Relaxed structures from a DFT study of interstitial Cu at the extrinsic stacking fault on (111) in Ge (Fd-3m)

They can include metastable forms, forms that only their symmetry keeps from distorting, and reference structures, such as a clean host or a free molecule. Many lattices were held, and may come from another functional. Learned potentials proposed many of the starting structures, and made any amorphous part.

A periodic cell with the fault and a point defect at one site (1 Cu and 168 Ge atoms, charge +1), relaxed in r2SCAN:
169
Lattice="12.0491 -6.9566 0 0 13.9131 0 0 0 22.9983" pbc="T T T"
Ge 6.021 -3.477 2.429
Ge 10.04 -3.478 2.432
Ge -0.001 -0.001 2.431
Ge 4.016 -0.001 2.432
Ge 8.032 -0.001 2.425
Ge 2.008 3.478 2.431
Ge 6.027 3.48 2.429
Ge 10.04 3.477 2.432
Ge -0.001 6.952 2.429
Ge 4.016 6.956 2.425
Ge 8.031 6.956 2.432
Ge 2.008 10.434 2.432
Ge 8.03 -4.636 3.24
Ge 2.008 -1.16 3.247
Ge 6.027 -1.158 3.244
Ge 10.038 -1.159 3.244
Ge 0 2.318 3.246
Ge 4.02 2.32 3.239
Ge 8.033 2.316 3.244
Ge 2.011 5.798 3.244
Ge 6.022 5.798 3.244
Ge 10.041 5.797 3.246
Ge 0 9.271 3.24
Ge 4.016 9.272 3.244
Ge 8.019 -4.631 5.695
Ge 12.047 -4.637 5.705
Ge 2.006 -1.159 5.706
Ge 6.028 -1.155 5.701
Ge 10.033 -1.156 5.701
Ge 4.026 2.326 5.695
Ge 8.032 2.312 5.702
Ge 12.047 2.306 5.695
Ge 2.013 5.8 5.701
Ge 6.017 5.801 5.702
Ge 10.039 5.798 5.706
Ge 4.014 9.269 5.702
Ge 10.028 -5.789 6.511
Ge 4.02 -2.321 6.502
Ge 8.031 -2.319 6.53
Ge 2.019 1.167 6.51
Ge 6.023 1.161 6.53
Ge 10.041 1.16 6.53
Ge -0.001 4.644 6.502
Ge 4.016 4.638 6.53
Ge 8.027 4.635 6.502
Ge 12.048 4.625 6.511
Ge 2.006 8.116 6.53
Ge 6.023 8.117 6.53
Ge 9.957 -5.748 8.989
Ge 4.064 -2.345 8.973
Ge 8.032 -2.31 9.011
Ge 2.088 1.208 8.988
Ge 6.03 1.156 9.011
Ge 10.033 1.156 9.011
Ge 4.015 4.646 9.011
Ge 7.984 4.611 8.973
Ge 0 4.696 8.973
Ge 2.013 8.114 9.011
Ge 6.015 8.113 9.011
Ge -0.001 11.5 8.989
Cu 0 0.001 9.411
Ge 6.029 -1.155 9.847
Ge 10.032 -1.157 9.847
Ge 8.032 2.312 9.847
Ge 2.014 5.801 9.847
Ge 6.017 5.802 9.847
Ge 4.012 9.27 9.847
Ge 12.046 -4.541 9.865
Ge 4.064 2.348 9.882
Ge 12.046 2.261 9.883
Ge 9.957 5.752 9.865
Ge 7.979 9.305 9.883
Ge 2.088 12.706 9.865
Ge 8.031 -4.636 12.329
Ge 2.02 -1.165 12.32
Ge 6.026 -1.161 12.302
Ge 10.041 -1.156 12.302
Ge 0 2.334 12.32
Ge 4.017 2.32 12.329
Ge 8.03 2.319 12.302
Ge 2.007 5.801 12.301
Ge 6.022 5.796 12.302
Ge 10.028 5.791 12.32
Ge -0.001 9.275 12.329
Ge 4.019 9.276 12.302
Ge 12.048 -6.956 13.11
Ge 6.019 -3.475 13.133
Ge 10.036 -3.469 13.136
Ge 4.024 -0.002 13.136
Ge 8.031 0 13.123
Ge 2.01 3.488 13.136
Ge 6.028 3.481 13.132
Ge 10.033 3.472 13.136
Ge -0.001 6.952 13.132
Ge 4.015 6.957 13.123
Ge 8.022 6.955 13.136
Ge 2.013 10.429 13.136
Ge 6.021 -3.477 15.611
Ge 10.039 -3.476 15.613
Ge 0 0 15.597
Ge 4.018 0 15.613
Ge 8.032 -0.001 15.604
Ge 2.009 3.48 15.613
Ge 6.026 3.479 15.611
Ge 10.039 3.475 15.613
Ge -0.001 6.953 15.611
Ge 4.016 6.956 15.604
Ge 8.029 6.956 15.613
Ge 2.009 10.432 15.613
Ge 8.031 -4.637 16.428
Ge 2.008 -1.159 16.424
Ge 6.027 -1.159 16.43
Ge 10.039 -1.157 16.43
Ge 0 2.319 16.424
Ge 4.018 2.32 16.428
Ge 8.032 2.317 16.43
Ge 2.01 5.799 16.43
Ge 6.022 5.797 16.43
Ge 10.041 5.798 16.423
Ge 0 9.274 16.428
Ge 4.017 9.273 16.43
Ge 6.025 -1.16 18.886
Ge 10.04 -1.16 18.886
Ge -0.001 2.316 18.882
Ge 4.016 2.318 18.885
Ge 8.032 2.317 18.886
Ge 2.008 5.797 18.886
Ge 6.023 5.796 18.886
Ge 10.042 5.797 18.882
Ge -0.001 9.274 18.885
Ge 4.016 9.273 18.886
Ge 8.032 9.274 18.885
Ge 2.006 12.753 18.882
Ge 10.041 -5.798 19.698
Ge 4.016 -2.319 19.696
Ge 8.033 -2.32 19.7
Ge 2.008 1.158 19.698
Ge 6.024 1.159 19.7
Ge 10.041 1.159 19.7
Ge 0 4.636 19.696
Ge 4.016 4.636 19.7
Ge 8.034 4.637 19.696
Ge 2.008 8.115 19.7
Ge 6.025 8.115 19.7
Ge 0 11.593 19.698
Ge 8.032 -2.321 22.157
Ge 2.008 1.158 22.156
Ge 6.023 1.158 22.157
Ge 10.041 1.159 22.157
Ge 0 4.635 22.154
Ge 4.016 4.636 22.157
Ge 8.033 4.637 22.154
Ge 2.007 8.115 22.157
Ge 6.025 8.115 22.157
Ge 10.041 8.115 22.156
Ge 0 11.593 22.156
Ge 4.015 11.593 22.154
Ge 6.023 -3.478 22.97
Ge 10.042 -3.48 22.972
Ge 0 -0.001 22.972
Ge 4.016 -0.002 22.972
Ge 8.033 -0.001 22.968
Ge 2.008 3.477 22.972
Ge 6.026 3.478 22.97
Ge 10.041 3.478 22.972
Ge 0 6.954 22.97
Ge 4.017 6.956 22.968
Ge 8.033 6.955 22.972
Ge 2.008 10.434 22.972

A periodic cell with the fault and a point defect at one site (1 Cu and 168 Ge atoms, charge +1), relaxed in r2SCAN:
169
Lattice="12.0491 -6.9566 0 0 13.9131 0 0 0 22.9983" pbc="T T T"
Cu 3.975 2.284 0.817
Ge 6.026 -3.478 2.442
Ge 10.039 -3.476 2.442
Ge 8.043 -0.003 2.442
Ge 10.044 3.481 2.442
Ge -0.001 6.96 2.442
Ge 4.018 6.969 2.442
Ge 8.035 6.96 2.441
Ge 12.041 6.953 2.442
Ge 2.009 10.434 2.442
Ge 4.018 -0.02 2.453
Ge 1.991 3.492 2.454
Ge 6.042 3.49 2.456
Ge 8.034 -4.636 3.265
Ge 12.039 -4.647 3.263
Ge 6.044 -1.161 3.264
Ge 10.048 -1.161 3.266
Ge 4.02 2.323 3.333
Ge 8.046 2.31 3.264
Ge 2.015 5.817 3.264
Ge 6.022 5.816 3.264
Ge 10.036 5.796 3.266
Ge 0.001 9.278 3.265
Ge 4.018 9.284 3.266
Ge 1.993 12.752 3.263
Ge 8.032 -4.636 5.721
Ge 12.045 -4.633 5.721
Ge 6.025 -1.163 5.722
Ge 10.04 -1.158 5.722
Ge 8.037 2.323 5.722
Ge 2.004 5.801 5.722
Ge 6.029 5.801 5.722
Ge 10.042 5.799 5.722
Ge 0 9.277 5.721
Ge 4.016 9.276 5.723
Ge 2.008 12.75 5.721
Ge 4.015 2.319 5.791
Ge 10.039 -5.796 6.544
Ge 4.017 -2.319 6.544
Ge 8.035 -2.319 6.544
Ge 10.044 1.161 6.544
Ge -0.001 4.641 6.544
Ge 8.035 4.641 6.544
Ge 2.008 8.12 6.544
Ge 6.026 8.12 6.544
Ge -0.001 11.594 6.544
Ge 1.992 1.151 6.551
Ge 6.041 1.152 6.551
Ge 4.017 4.657 6.55
Ge 10.04 -5.796 9.023
Ge 4.016 -2.317 9.023
Ge 8.033 -2.318 9.023
Ge 2.005 1.159 9.031
Ge 6.027 1.159 9.03
Ge 10.041 1.16 9.023
Ge 0 4.639 9.023
Ge 4.016 4.642 9.03
Ge 8.033 4.639 9.023
Ge 2.008 8.118 9.023
Ge 6.024 8.118 9.023
Ge -0.001 11.595 9.023
Ge 8.032 -4.637 9.842
Ge 12.046 -4.636 9.844
Ge 6.024 -1.161 9.844
Ge 10.04 -1.159 9.842
Ge 4.015 2.319 9.842
Ge 8.034 2.32 9.843
Ge 2.005 5.799 9.843
Ge 6.025 5.799 9.843
Ge 10.04 5.798 9.841
Ge -0.001 9.276 9.842
Ge 4.015 9.276 9.842
Ge 2.007 12.752 9.844
Ge 8.033 -4.637 12.295
Ge 2.008 -1.16 12.296
Ge 6.025 -1.16 12.296
Ge 10.042 -1.159 12.295
Ge -0.001 2.32 12.296
Ge 4.017 2.32 12.296
Ge 8.034 2.32 12.296
Ge 2.008 5.799 12.296
Ge 6.026 5.799 12.296
Ge 10.041 5.798 12.295
Ge 0.001 9.277 12.295
Ge 4.017 9.277 12.295
Ge 6.024 -3.479 13.114
Ge 10.04 -3.478 13.114
Ge -0.001 0 13.112
Ge 4.016 0 13.112
Ge 8.032 0 13.112
Ge 2.007 3.479 13.113
Ge 6.025 3.479 13.112
Ge 10.041 3.479 13.114
Ge -0.001 6.958 13.114
Ge 4.016 6.957 13.112
Ge 8.033 6.958 13.114
Ge 2.008 10.435 13.114
Ge 6.025 -3.479 15.593
Ge 10.04 -3.478 15.593
Ge -0.001 0 15.591
Ge 4.016 -0.001 15.591
Ge 8.032 0 15.591
Ge 2.006 3.479 15.591
Ge 6.026 3.479 15.591
Ge 10.041 3.478 15.593
Ge -0.001 6.958 15.593
Ge 4.016 6.956 15.591
Ge 8.033 6.957 15.593
Ge 2.008 10.434 15.593
Ge 8.033 -4.637 16.414
Ge 2.008 -1.159 16.411
Ge 6.025 -1.159 16.411
Ge 10.041 -1.158 16.41
Ge 0 2.319 16.411
Ge 4.017 2.32 16.404
Ge 8.034 2.319 16.411
Ge 2.009 5.798 16.411
Ge 6.025 5.798 16.411
Ge 10.041 5.798 16.411
Ge 0.001 9.276 16.414
Ge 4.017 9.275 16.41
Ge 8.033 -4.638 18.871
Ge 12.045 -4.64 18.869
Ge 6.028 -1.161 18.868
Ge 10.037 -1.157 18.867
Ge 4.017 2.32 18.86
Ge 8.036 2.317 18.868
Ge 2.008 5.801 18.868
Ge 6.025 5.801 18.868
Ge 10.043 5.799 18.869
Ge 0 9.276 18.871
Ge 4.016 9.27 18.867
Ge 2.004 12.752 18.869
Ge 10.04 -5.797 19.69
Ge 4.017 -2.32 19.672
Ge 8.034 -2.319 19.69
Ge 2.013 1.163 19.674
Ge 6.022 1.162 19.674
Ge 10.043 1.16 19.69
Ge -0.001 4.639 19.673
Ge 4.017 4.635 19.675
Ge 8.033 4.638 19.677
Ge 2.008 8.118 19.69
Ge 6.026 8.118 19.69
Ge -0.001 11.594 19.69
Ge 10.042 -5.797 22.148
Ge 8.029 -2.317 22.147
Ge 11.992 -2.289 22.129
Ge 1.991 1.149 22.136
Ge 6.041 1.145 22.136
Ge 10.04 1.162 22.147
Ge 4.013 4.661 22.136
Ge 8.074 4.661 22.134
Ge 2.007 8.112 22.147
Ge 6.026 8.114 22.147
Ge 4.014 11.526 22.128
Ge 0 11.596 22.148
Ge 4.019 -0.07 22.949
Ge 6.037 -3.486 22.983
Ge 10.025 -3.485 22.983
Ge 8.045 -0.005 22.986
Ge 1.954 3.514 22.951
Ge 6.063 3.501 22.959
Ge 10.051 3.474 22.982
Ge -0.001 6.97 22.983
Ge 4.018 6.971 22.986
Ge 8.034 6.967 22.982
Ge 12.04 6.952 22.987
Ge 1.993 10.425 22.983

A periodic cell with the fault and a point defect at one site (1 Cu and 168 Ge atoms, charge +1), relaxed in r2SCAN:
169
Lattice="12.0491 -6.9566 0 0 13.9131 0 0 0 22.9983" pbc="T T T"
Ge 4.018 -0.094 0.002
Ge 8.086 -0.029 0.026
Ge 1.928 3.527 0.002
Ge 6.105 3.525 0.002
Ge 11.999 6.928 0.025
Ge 4.018 7.018 0.026
Ge 10.038 -3.476 2.444
Ge 12.046 0.001 2.444
Ge 10.042 3.48 2.444
Ge 8.035 6.957 2.444
Ge 2.008 10.432 2.444
Ge 6.023 10.432 2.444
Ge 4.016 -0.013 2.462
Ge 8.034 -0.001 2.476
Ge 1.996 3.485 2.462
Ge 6.035 3.485 2.462
Ge 4.016 6.959 2.476
Ge 12.047 6.956 2.476
Ge 8.033 -4.637 3.262
Ge 12.04 -4.634 3.275
Ge 6.027 -1.168 3.275
Ge 10.047 -1.162 3.273
Ge 4.016 2.319 3.251
Ge 8.042 2.322 3.276
Ge 2.001 5.804 3.275
Ge 6.031 5.804 3.276
Ge 10.035 5.794 3.273
Ge 0 9.276 3.263
Ge 4.016 9.283 3.273
Ge 2.006 12.745 3.275
Ge 8.032 -4.638 5.721
Ge 12.046 -4.637 5.731
Ge 6.024 -1.162 5.731
Ge 10.042 -1.161 5.729
Ge 4.015 2.319 5.716
Ge 8.034 2.32 5.731
Ge 2.006 5.799 5.731
Ge 6.026 5.799 5.731
Ge 10.038 5.796 5.729
Ge -0.001 9.275 5.721
Ge 4.015 9.278 5.729
Ge 2.007 12.751 5.731
Ge 4.016 -2.318 6.55
Ge 8.034 -2.32 6.546
Ge 2.008 1.16 6.541
Ge 6.024 1.16 6.541
Ge 10.043 1.159 6.546
Ge 0 4.638 6.55
Ge 4.016 4.638 6.541
Ge 8.032 4.638 6.55
Ge 12.047 4.636 6.546
Ge 2.007 8.119 6.546
Ge 6.025 8.119 6.546
Ge 10.038 8.116 6.546
Ge 10.04 -5.797 9.024
Ge 4.016 -2.319 9.026
Ge 8.033 -2.319 9.024
Ge 2.009 1.16 9.021
Ge 6.023 1.16 9.021
Ge 10.041 1.16 9.024
Ge 0 4.638 9.026
Ge 4.016 4.637 9.021
Ge 8.033 4.638 9.026
Ge 2.007 8.117 9.024
Ge 6.025 8.117 9.024
Ge 0 11.594 9.024
Ge 8.032 -4.638 9.841
Ge 2.007 -1.159 9.841
Ge 6.023 -1.159 9.841
Ge 10.04 -1.16 9.841
Ge -0.001 2.318 9.841
Ge 4.015 2.319 9.841
Ge 8.031 2.318 9.841
Ge 12.048 2.319 9.841
Ge 2.008 5.796 9.841
Ge 6.023 5.797 9.841
Ge 10.04 5.797 9.841
Ge 4.015 9.275 9.841
Ge 8.034 -4.637 12.293
Ge 2.01 -1.159 12.294
Ge 6.025 -1.159 12.294
Ge 10.042 -1.159 12.293
Ge 0.001 2.32 12.294
Ge 4.017 2.319 12.294
Ge 8.033 2.32 12.294
Ge 2.009 5.797 12.294
Ge 6.025 5.797 12.294
Ge 10.042 5.798 12.293
Ge 0.001 9.276 12.293
Ge 4.017 9.276 12.293
Ge 6.025 -3.479 13.11
Ge 10.04 -3.478 13.11
Ge 0 0 13.108
Ge 4.016 0.001 13.113
Ge 8.033 0 13.108
Ge 2.009 3.478 13.113
Ge 6.024 3.478 13.113
Ge 10.042 3.478 13.11
Ge 0 6.957 13.11
Ge 4.016 6.956 13.108
Ge 8.033 6.957 13.11
Ge 2.008 10.434 13.11
Ge 10.038 -3.477 15.588
Ge 0 0 15.584
Ge 4.016 0.001 15.593
Ge 8.033 0 15.584
Ge 12.047 0.002 15.588
Ge 2.008 3.478 15.593
Ge 6.025 3.478 15.593
Ge 10.043 3.479 15.588
Ge 4.016 6.957 15.584
Ge 8.035 6.958 15.588
Ge 2.008 10.433 15.588
Ge 6.025 10.432 15.588
Ge 8.034 -4.637 16.412
Ge 12.047 -4.638 16.403
Ge 6.027 -1.161 16.403
Ge 10.039 -1.158 16.405
Ge 4.017 2.32 16.419
Ge 8.036 2.319 16.403
Ge 2.008 5.8 16.403
Ge 6.026 5.8 16.403
Ge 10.044 5.799 16.405
Ge 0.001 9.276 16.412
Ge 4.017 9.273 16.405
Ge 2.007 12.752 16.403
Ge 8.033 -4.637 18.871
Ge 12.039 -4.639 18.858
Ge 6.031 -1.166 18.858
Ge 10.035 -1.156 18.861
Ge 4.016 2.32 18.884
Ge 8.042 2.317 18.858
Ge 2.005 5.807 18.858
Ge 6.027 5.807 18.858
Ge 10.046 5.8 18.861
Ge 0 9.276 18.871
Ge 4.016 9.27 18.861
Ge 2.001 12.747 18.858
Ge 8.036 -2.319 19.689
Ge 12.047 -2.317 19.659
Ge 1.996 1.153 19.671
Ge 6.038 1.152 19.671
Ge 10.044 1.158 19.69
Ge 8.035 4.639 19.66
Ge 12.047 4.638 19.69
Ge 4.016 4.654 19.671
Ge 2.01 8.119 19.69
Ge 6.024 8.12 19.69
Ge 10.039 8.114 19.69
Ge 4.017 11.592 19.659
Ge 10.034 -5.793 22.149
Ge 8.031 -2.326 22.149
Ge 12 -2.292 22.11
Ge 1.924 1.111 22.131
Ge 6.11 1.109 22.132
Ge 10.049 1.164 22.149
Ge 4.015 4.738 22.132
Ge 8.08 4.665 22.11
Ge 2.001 8.119 22.149
Ge 6.032 8.121 22.149
Ge 4.015 11.538 22.11
Ge 0 11.587 22.149
Cu 4.016 2.319 22.526
Ge 6.03 -3.479 22.983
Ge 10.035 -3.482 22.983
Ge 10.046 3.475 22.983
Ge 0.002 6.963 22.983
Ge 8.032 6.964 22.983
Ge 2.001 10.432 22.983

A periodic cell with the fault and a point defect at one site (1 Cu and 168 Ge atoms, charge +1), relaxed in r2SCAN:
169
Lattice="12.0491 -6.9566 0 0 13.9131 0 0 0 22.9983" pbc="T T T"
Ge 6.025 -3.479 2.435
Ge 10.037 -3.474 2.425
Ge -0.001 0 2.418
Ge 4.021 -0.001 2.425
Ge 8.032 0 2.432
Ge 2.01 3.483 2.425
Ge 6.023 3.477 2.435
Ge 10.037 3.473 2.425
Ge -0.001 6.957 2.434
Ge 4.016 6.956 2.432
Ge 8.026 6.956 2.425
Ge 2.01 10.429 2.425
Ge 8.037 -4.64 3.248
Ge 2.009 -1.161 3.221
Ge 6.026 -1.16 3.249
Ge 10.041 -1.158 3.249
Ge 0 2.32 3.222
Ge 4.011 2.316 3.248
Ge 8.031 2.318 3.249
Ge 2.008 5.799 3.249
Ge 6.023 5.796 3.249
Ge 10.039 5.796 3.221
Ge 0 9.281 3.248
Ge 4.018 9.274 3.249
Ge 12.047 -4.617 5.678
Ge 6.022 -1.161 5.706
Ge 10.041 -1.161 5.706
Ge 4.041 2.334 5.71
Ge 8.031 2.319 5.706
Ge 12.047 2.286 5.71
Ge 2.006 5.796 5.706
Ge 6.024 5.795 5.706
Ge 10.02 5.785 5.677
Ge 4.015 9.275 5.706
Ge 8.002 9.291 5.71
Ge 2.026 12.74 5.677
Ge 4.023 -2.324 6.541
Ge 8.033 -2.309 6.541
Ge 2.013 1.161 6.505
Ge 6.032 1.152 6.541
Ge 10.03 1.154 6.541
Ge 0 4.645 6.541
Ge 4.014 4.648 6.541
Ge 8.025 4.633 6.541
Ge 2.017 8.111 6.541
Ge 6.015 8.109 6.541
Ge 10.031 8.12 6.504
Ge -0.001 11.586 6.506
Cu 12.041 6.957 7.714
Ge 10.04 -5.798 9.046
Ge 4.022 -2.323 9.02
Ge 8.034 -2.311 9.019
Ge 2.004 1.157 9.046
Ge 6.03 1.153 9.019
Ge 10.032 1.155 9.019
Ge 0 4.644 9.019
Ge 4.014 4.646 9.019
Ge 8.026 4.634 9.02
Ge 2.015 8.113 9.019
Ge 6.017 8.11 9.019
Ge -0.001 11.595 9.047
Ge 4.034 2.329 9.844
Ge 12.047 2.293 9.845
Ge 2.006 5.797 9.85
Ge 8.009 9.286 9.845
Ge 12.047 -4.619 9.877
Ge 6.023 -1.161 9.85
Ge 10.041 -1.161 9.85
Ge 8.03 2.319 9.85
Ge 6.023 5.795 9.85
Ge 10.022 5.787 9.877
Ge 4.015 9.275 9.85
Ge 2.024 12.742 9.878
Ge 8.038 -4.64 12.303
Ge 2.011 -1.16 12.329
Ge 6.027 -1.16 12.303
Ge 10.042 -1.157 12.303
Ge 0.001 2.321 12.329
Ge 4.012 2.316 12.302
Ge 8.032 2.318 12.303
Ge 2.009 5.799 12.302
Ge 6.024 5.797 12.303
Ge 10.04 5.797 12.329
Ge 0.001 9.282 12.303
Ge 4.018 9.275 12.303
Ge 6.026 -3.479 13.12
Ge 10.038 -3.474 13.129
Ge 0 0 13.137
Ge 4.022 0 13.129
Ge 8.033 0 13.123
Ge 2.01 3.483 13.129
Ge 6.023 3.478 13.119
Ge 10.038 3.474 13.129
Ge 0 6.958 13.119
Ge 4.016 6.957 13.123
Ge 8.027 6.956 13.129
Ge 2.011 10.431 13.129
Ge 6.026 -3.478 15.601
Ge 10.039 -3.476 15.607
Ge 0 0.001 15.615
Ge 4.018 0.002 15.607
Ge 8.033 0.001 15.602
Ge 2.01 3.48 15.607
Ge 6.024 3.478 15.6
Ge 10.041 3.477 15.608
Ge 0 6.959 15.601
Ge 4.016 6.957 15.602
Ge 8.031 6.958 15.607
Ge 2.009 10.434 15.607
Ge 8.033 -4.636 16.425
Ge 2.011 -1.159 16.425
Ge 6.027 -1.159 16.422
Ge 10.042 -1.157 16.422
Ge 0.001 2.323 16.426
Ge 4.019 2.321 16.425
Ge 8.032 2.32 16.422
Ge 2.009 5.8 16.422
Ge 6.024 5.797 16.422
Ge 10.039 5.797 16.426
Ge 0.001 9.276 16.425
Ge 4.019 9.276 16.422
Ge 8.031 -4.636 18.882
Ge 2.009 -1.159 18.882
Ge 6.024 -1.159 18.88
Ge 10.041 -1.158 18.88
Ge 0 2.321 18.882
Ge 4.017 2.321 18.881
Ge 8.032 2.32 18.88
Ge 2.008 5.799 18.879
Ge 6.024 5.798 18.879
Ge 10.039 5.797 18.883
Ge 0 9.275 18.882
Ge 4.016 9.276 18.88
Ge 10.04 -5.795 19.694
Ge 4.018 -2.319 19.697
Ge 8.033 -2.317 19.695
Ge 2.009 1.161 19.693
Ge 6.026 1.16 19.695
Ge 10.041 1.16 19.694
Ge 0 4.641 19.697
Ge 4.017 4.64 19.694
Ge 8.031 4.638 19.697
Ge 2.009 8.117 19.694
Ge 6.024 8.117 19.694
Ge 0 11.594 19.694
Ge 10.039 -5.796 22.151
Ge 4.017 -2.32 22.155
Ge 8.031 -2.317 22.152
Ge 2.009 1.161 22.151
Ge 6.026 1.16 22.152
Ge 10.04 1.158 22.152
Ge -0.001 4.64 22.155
Ge 4.017 4.64 22.152
Ge 8.03 4.637 22.155
Ge 2.008 8.114 22.152
Ge 6.022 8.117 22.152
Ge -0.001 11.593 22.151
Ge 6.026 -3.479 22.973
Ge 10.039 -3.476 22.966
Ge 0 0.001 22.96
Ge 4.018 0.002 22.966
Ge 8.033 0.001 22.971
Ge 2.01 3.48 22.966
Ge 6.022 3.478 22.973
Ge 10.041 3.477 22.966
Ge 0 6.959 22.973
Ge 4.016 6.957 22.971
Ge 8.03 6.958 22.966
Ge 2.008 10.433 22.966

A periodic cell with the fault and a point defect at one site (1 Cu and 168 Ge atoms, charge +1), relaxed in r2SCAN:
169
Lattice="12.0491 -6.9566 0 0 13.9131 0 0 0 22.9983" pbc="T T T"
Ge 10.038 -3.482 2.432
Ge 4.016 -0.041 2.409
Ge 8.036 -0.004 2.429
Ge 1.992 3.486 2.414
Ge 6.041 3.486 2.415
Ge 10.044 3.475 2.432
Ge -0.001 6.952 2.432
Ge 4.016 6.956 2.429
Ge 8.033 6.952 2.431
Ge 12.046 6.952 2.43
Ge 2.007 10.421 2.423
Ge 6.025 10.421 2.424
Ge 4.017 2.299 3.136
Ge 12.048 -4.642 3.248
Ge 6.033 -1.175 3.235
Ge 10.042 -1.163 3.25
Ge 8.035 2.315 3.248
Ge 2.011 5.799 3.249
Ge 6.022 5.799 3.249
Ge 0 9.27 3.25
Ge 8.033 9.27 3.25
Ge 2.001 12.737 3.235
Ge 10.04 5.794 3.25
Ge 4.016 9.274 3.251
Ge 4.015 2.377 5.572
Ge 12.013 -4.598 5.71
Ge 6.03 -1.188 5.689
Ge 10.033 -1.153 5.707
Ge 8.069 2.359 5.71
Ge 2.008 5.813 5.707
Ge 6.025 5.813 5.707
Ge 10.049 5.804 5.707
Ge 0.002 9.275 5.707
Ge 4.016 9.279 5.709
Ge 8.03 9.275 5.707
Ge 2.002 12.724 5.69
Ge 4.017 -2.315 6.537
Ge 8.038 -2.325 6.538
Ge 1.952 1.137 6.471
Ge 6.082 1.137 6.471
Ge 10.05 1.161 6.539
Ge 12.044 4.632 6.538
Ge 0 4.668 6.54
Ge 4.017 4.655 6.528
Ge 8.034 4.668 6.54
Ge 2.01 8.127 6.539
Ge 6.024 8.127 6.539
Ge 10.033 8.118 6.54
Cu 4.017 1.423 7.777
Ge 4.017 -2.315 9.019
Ge 8.038 -2.325 9.018
Ge 10.049 1.16 9.017
Ge 12.044 4.632 9.018
Ge 0 4.668 9.016
Ge 4.017 4.656 9.028
Ge 8.034 4.668 9.016
Ge 2.01 8.127 9.018
Ge 6.023 8.127 9.018
Ge 10.033 8.117 9.017
Ge 1.951 1.137 9.083
Ge 6.082 1.136 9.083
Ge 12.012 -4.598 9.845
Ge 10.033 -1.154 9.849
Ge 8.068 2.358 9.845
Ge 2.007 5.813 9.848
Ge 6.025 5.813 9.848
Ge 10.048 5.803 9.849
Ge 0.002 9.275 9.848
Ge 4.016 9.279 9.847
Ge 8.03 9.275 9.848
Ge 6.03 -1.189 9.865
Ge 2.002 12.725 9.865
Ge 4.015 2.378 9.981
Ge 6.033 -1.176 12.316
Ge 10.043 -1.164 12.302
Ge -0.001 2.315 12.303
Ge 8.035 2.315 12.303
Ge 2.011 5.798 12.302
Ge 6.022 5.799 12.302
Ge 10.04 5.793 12.302
Ge 0 9.269 12.301
Ge 4.017 9.274 12.301
Ge 8.033 9.27 12.301
Ge 2 12.737 12.315
Ge 4.017 2.298 12.412
Ge 10.037 -3.482 13.123
Ge 4.016 -0.041 13.145
Ge 8.036 -0.005 13.124
Ge 1.992 3.485 13.139
Ge 6.04 3.485 13.139
Ge 10.044 3.474 13.123
Ge -0.001 6.952 13.123
Ge 4.016 6.956 13.125
Ge 8.033 6.952 13.123
Ge 12.046 6.952 13.124
Ge 2.006 10.421 13.132
Ge 6.026 10.421 13.132
Ge 10.039 -3.482 15.603
Ge 4.015 -0.011 15.621
Ge 8.032 -0.002 15.603
Ge 12.047 -0.004 15.602
Ge 2.002 3.477 15.616
Ge 6.029 3.477 15.616
Ge 10.041 3.475 15.603
Ge 4.015 6.952 15.603
Ge 8.032 6.953 15.603
Ge 2.007 10.427 15.609
Ge 6.024 10.428 15.609
Ge -0.001 13.911 15.603
Ge 12.045 -4.642 16.427
Ge 6.029 -1.166 16.428
Ge 10.04 -1.162 16.421
Ge 4.016 2.316 16.424
Ge 8.037 2.315 16.427
Ge 12.047 2.314 16.424
Ge 2.007 5.798 16.426
Ge 6.025 5.798 16.426
Ge 10.041 5.795 16.421
Ge 4.016 9.27 16.426
Ge 8.034 9.271 16.425
Ge 2.003 12.747 16.428
Ge 12.046 -4.642 18.883
Ge 6.025 -1.165 18.883
Ge 10.038 -1.162 18.878
Ge 4.015 2.315 18.881
Ge 8.034 2.315 18.883
Ge 12.047 2.314 18.881
Ge 2.006 5.794 18.881
Ge 6.024 5.794 18.882
Ge 10.041 5.794 18.878
Ge 4.015 9.268 18.881
Ge 8.032 9.271 18.882
Ge 2.004 12.748 18.883
Ge 8.034 -2.323 19.698
Ge 12.046 -2.321 19.691
Ge 2.006 1.155 19.694
Ge 6.025 1.155 19.693
Ge 10.041 1.155 19.697
Ge 4.015 4.635 19.694
Ge 8.034 4.636 19.691
Ge 12.046 4.633 19.698
Ge 2.006 8.112 19.696
Ge 6.025 8.112 19.696
Ge 10.039 8.112 19.697
Ge 4.015 11.587 19.689
Ge 12.043 -2.319 22.148
Ge 8.037 4.637 22.148
Ge 4.016 11.582 22.145
Ge 8.032 -2.323 22.156
Ge 2.005 1.155 22.151
Ge 6.025 1.155 22.151
Ge 10.041 1.156 22.155
Ge 4.015 4.636 22.151
Ge 12.047 4.634 22.156
Ge 2.006 8.11 22.152
Ge 6.025 8.11 22.152
Ge 10.039 8.112 22.155
Ge 10.041 -3.482 22.971
Ge 4.016 -0.011 22.952
Ge 8.033 -0.002 22.969
Ge 2.003 3.478 22.956
Ge 6.029 3.478 22.957
Ge 10.04 3.474 22.971
Ge -0.001 6.953 22.972
Ge 4.016 6.955 22.969
Ge 8.032 6.953 22.971
Ge 12.047 6.954 22.97
Ge 2.007 10.428 22.965
Ge 6.024 10.428 22.966
